Relaxed structures: Fm-3m NaF(100) on Fm-3m KBr(100)

2 cells of NaF(100) on 1 of KBr(100), with [010] along [011]; the film is strained by +1.8% and +1.8% in the plane and −0.4% along its normal. The learned potential PET-MAD placed the film on the substrate, for up to three pairs of terminations. DFT then relaxed up to 6 Å on each side of the interface, with the rest of the substrate held and the rest of the film rigid, and the same atoms of each slab alone.

The interface (6 Br, 16 F, 6 K and 16 Na atoms), relaxed in r2SCAN+rVV10:
44
Lattice="4.6282 0 0 0 4.6282 0 0 0 50.4" pbc="T T F"
K 2.315 2.314 7.519
Br 0 4.626 7.502
K 0.012 0.008 10.773
Br 2.309 2.313 10.783
Br 0 0 14.053
K 2.314 2.314 14.053
K 0 0 17.326
Br 2.314 2.314 17.326
Br 0.009 0.005 20.605
K 2.323 2.318 20.611
Br 2.33 2.323 23.869
K 0.025 4.622 23.902
F 0.102 4.492 26.724
Na 0.116 2.177 26.937
Na 2.417 4.468 26.935
F 2.431 2.154 27.093
F 0.113 2.171 29.219
Na 0.109 4.485 29.191
F 2.423 4.477 29.218
Na 2.427 2.164 29.277
Na 0.112 2.169 31.507
F 2.426 2.167 31.52
F 0.111 4.483 31.486
Na 2.425 4.481 31.507
F 0.11 2.168 33.783
Na 2.424 2.168 33.783
Na 0.11 4.482 33.783
F 2.424 4.482 33.783
Na 0.11 2.168 36.046
F 2.424 2.168 36.046
F 0.11 4.482 36.046
Na 2.424 4.482 36.046
F 0.11 2.168 38.31
Na 2.424 2.168 38.31
Na 0.11 4.482 38.31
F 2.424 4.482 38.31
Na 0.116 2.172 40.591
F 2.43 2.172 40.586
F 0.116 4.486 40.586
Na 2.43 4.486 40.591
F 0.11 2.168 42.885
Na 2.424 2.167 42.853
Na 0.11 4.481 42.853
F 2.425 4.482 42.885

The strained slab of Fm-3m NaF(100) alone (16 F and 16 Na atoms), relaxed in r2SCAN+rVV10:
32
Lattice="4.6282 0 0 0 4.6282 0 0 0 30.24" pbc="T T F"
Na 0.108 2.167 7.173
F 2.422 2.167 7.157
F 0.108 4.481 7.157
Na 2.422 4.481 7.173
F 0.109 2.167 9.443
Na 2.422 2.167 9.441
Na 0.108 4.481 9.439
F 2.423 4.481 9.443
Na 0.111 2.168 11.72
F 2.425 2.168 11.72
F 0.111 4.482 11.719
Na 2.425 4.482 11.72
F 0.111 2.169 13.996
Na 2.425 2.169 13.996
Na 0.111 4.483 13.996
F 2.425 4.483 13.996
Na 0.111 2.169 16.26
F 2.425 2.169 16.26
F 0.111 4.483 16.26
Na 2.425 4.483 16.26
F 0.111 2.169 18.524
Na 2.425 2.169 18.524
Na 0.111 4.483 18.524
F 2.425 4.483 18.524
Na 0.117 2.173 20.804
F 2.431 2.172 20.8
F 0.117 4.487 20.8
Na 2.431 4.487 20.804
F 0.111 2.169 23.098
Na 2.424 2.168 23.067
Na 0.11 4.482 23.067
F 2.425 4.483 23.098
